Relaxed surfaces of SrRhGe3 (I4mm)

Miller indices refer to the conventional cell with roughly a = 4.5 Å, c = 10.1 Å. A slab's termination, or an adsorbate's site, needn't be the most stable one. Unless it was free, the lattice is the bulk crystal's, which may come from another functional.

A (100) slab (18 Ge, 6 Rh and 6 Sr atoms), relaxed in r2SCAN:
30
Lattice="4.454 0 0 0 10.1344 0 0 0 26.5351" pbc="T T F"
Ge 2.227 2.585 7.699
Ge 2.227 7.565 7.713
Sr 0 0.001 7.771
Ge 0 4.085 7.83
Rh 0 6.532 7.841
Rh 2.227 1.489 9.911
Ge 2.227 9.173 9.929
Ge 0 2.574 9.986
Sr 2.227 5.092 9.976
Ge 0 7.639 9.966
Ge 2.227 2.598 12.116
Ge 0 4.191 12.156
Rh 0 6.608 12.2
Ge 2.227 7.637 12.199
Sr 0 10.126 12.166
Rh 2.227 1.54 14.335
Ge 0 2.57 14.336
Sr 2.227 5.059 14.369
Ge 0 7.666 14.419
Ge 2.227 9.258 14.379
Ge 2.227 7.641 16.549
Sr 0 0.024 16.559
Ge 2.227 2.571 16.569
Ge 0 4.106 16.607
Rh 0 6.556 16.624
Rh 2.227 1.465 18.694
Ge 2.227 9.152 18.705
Ge 0 2.498 18.822
Sr 2.227 5.068 18.764
Ge 0 7.652 18.836

A (101) slab (24 Ge, 8 Rh and 8 Sr atoms), relaxed in r2SCAN with the first 18 atoms held:
40
Lattice="5.9662 0 0 -2.6411 8.2642 0 0 0 31.7104" pbc="T T F"
Ge 1.343 1.86 12.81
Ge 3.005 5.992 12.81
Ge 3.52 3.385 13.448
Ge -0.783 7.517 13.448
Rh -0.385 2.555 14.424
Rh 1.278 6.688 14.424
Ge 5.646 0.129 14.849
Ge 1.343 4.261 14.849
Sr 2.636 1.34 15.855
Sr -1.668 5.472 15.855
Ge -0.32 2.529 16.888
Ge 1.343 6.661 16.888
Ge 1.858 4.054 17.525
Ge -2.446 8.186 17.525
Rh 3.919 3.224 18.502
Rh -0.385 7.356 18.502
Ge 3.984 0.798 18.926
Ge -0.32 4.93 18.926
Sr 5.954 0.001 7.982
Ge 2.963 1.205 8.677
Ge -1.33 5.33 8.734
Ge -0.849 2.808 9.436
Ge 0.755 6.833 9.453
Rh 1.242 1.883 10.328
Rh 2.901 6.049 10.35
Ge 2.935 3.62 10.722
Ge -1.306 7.723 10.842
Sr 4.274 0.697 11.82
Sr -0.023 4.796 11.838
Sr 0.981 2.008 19.896
Sr 2.632 6.139 19.939
Ge -0.264 7.334 20.95
Ge 4.036 3.159 20.959
Ge 4.571 0.709 21.72
Ge 0.158 4.586 21.715
Rh 2.312 3.884 22.5
Rh -1.992 7.984 22.515
Ge 2.228 1.514 22.951
Ge 4.003 5.579 22.983
Sr 1.036 6.796 23.788

A (112) slab (18 Ge, 6 Rh and 6 Sr atoms), relaxed in r2SCAN with the first 10 atoms held:
30
Lattice="5.9662 0 0 0 6.299 0 0 0 30.0554" pbc="T T F"
Ge 0.195 0 13.05
Sr 0.973 3.149 13.533
Ge 3.984 1.575 13.55
Ge 3.984 4.724 13.55
Rh 2.256 0 14.331
Ge 4.499 3.149 15.725
Sr 5.277 0 16.208
Ge 2.321 1.575 16.225
Ge 2.321 4.724 16.225
Rh 0.593 3.149 17.006
Ge 3.348 0 7.856
Sr 4.289 3.149 8.148
Ge 1.316 1.568 8.213
Ge 1.316 4.731 8.213
Rh 5.507 0 8.937
Ge 1.895 3.149 10.33
Ge 5.636 1.561 10.844
Ge 5.636 4.738 10.844
Sr 2.602 0 10.966
Rh 3.939 3.149 11.638
Ge 2.834 0 18.421
Ge 0.667 1.591 18.92
Sr 3.595 3.149 18.879
Ge 0.667 4.708 18.92
Rh 4.905 0 19.682
Ge 1.153 3.149 21.196
Sr 2.049 0 21.541
Ge 5.035 1.61 21.509
Ge 5.035 4.689 21.509
Rh 3.334 3.149 22.096

A (103) slab (18 Ge, 6 Rh and 6 Sr atoms), relaxed in r2SCAN with the first 10 atoms held:
30
Lattice="4.454 0 0 -2.227 8.3853 0 0 0 30.2036" pbc="T T F"
Ge 0 2.835 13.083
Rh 0 0.422 13.588
Sr 0 6.121 13.73
Ge 2.227 3.793 14.346
Ge 2.227 1.06 14.429
Ge 2.227 7.671 15.775
Rh 2.227 5.259 16.279
Sr 0 2.572 16.422
Ge 2.227 0.244 17.038
Ge 0 5.897 17.12
Ge 2.236 1.437 7.593
Rh -0.007 7.505 8.348
Sr 2.226 4.75 8.435
Ge 0.002 2.348 8.972
Ge 2.22 8.118 9.032
Ge 0.001 6.364 10.468
Rh 0 3.932 10.855
Sr 2.226 1.249 11.087
Ge 2.227 4.579 11.748
Ge 2.228 7.346 11.653
Ge 2.227 4.145 18.477
Rh 2.226 1.727 18.948
Sr 2.226 7.419 19.093
Ge -0.001 5.072 19.74
Ge -0.001 2.308 19.814
Ge 2.225 0.576 21.14
Rh -0.001 6.557 21.598
Sr 2.226 3.842 21.823
Ge -0.002 1.311 22.433
Ge 2.226 7.155 22.405
